Relaxed crystal structures

Mn2Mo3O8 (P63mc), relaxed in r2SCAN:
{"group": "P6_3mc", "cell": {"a": 5.782, "c": 10.231}, "sites": [["Mn", "2b", "1/3", "2/3", 0], ["Mn", "2b", "1/3", "2/3", 0.437], ["Mo", "6c", 0.1453, 0.8547, 0.702], ["O", "2a", 0, 0, 0.0634], ["O", "2b", "1/3", "2/3", 0.8036], ["O", "6c", 0.1644, 0.8356, 0.3175], ["O", "6c", 0.4882, 0.5118, 0.5911]]}

AlVMoO7 (Pnma), relaxed in r2SCAN:
{"group": "Pnma", "cell": {"a": 12.788, "b": 5.372, "c": 8.171}, "sites": [["Al", "4c", 0.1123, 0.25, 0.2346], ["V", "4c", 0.0132, 0.25, 0.5695], ["Mo", "4c", 0.3555, 0.25, 0.454], ["O", "4c", 0.0921, 0.25, 0.7177], ["O", "4c", 0.2468, 0.25, 0.322], ["O", "4c", 0.4731, 0.25, 0.3423], ["O", "8d", 0.07, 0.0209, 0.4026], ["O", "8d", 0.1482, 0.008, 0.0848]]}

CaLaCrMoO6 (Pc), relaxed in HSE06:
{"group": "Pc", "cell": {"a": 5.488, "b": 5.581, "c": 9.463, "beta": 125.27}, "sites": [["Ca", "2a", 0, 0.2045, 0], ["La", "2a", 0.4784, 0.287, 0.4977], ["Cr", "2a", 0.7379, 0.2503, 0.2489], ["Mo", "2a", 0.2405, 0.2487, 0.7507], ["O", "2a", 0.0631, 0.0451, 0.292], ["O", "2a", 0.4075, 0.453, 0.2038], ["O", "2a", 0.4901, 0.0368, 0.7118], ["O", "2a", 0.5711, 0.2674, 0.0002], ["O", "2a", 0.9161, 0.2282, 0.4998], ["O", "2a", 0.9878, 0.4564, 0.7903]]}
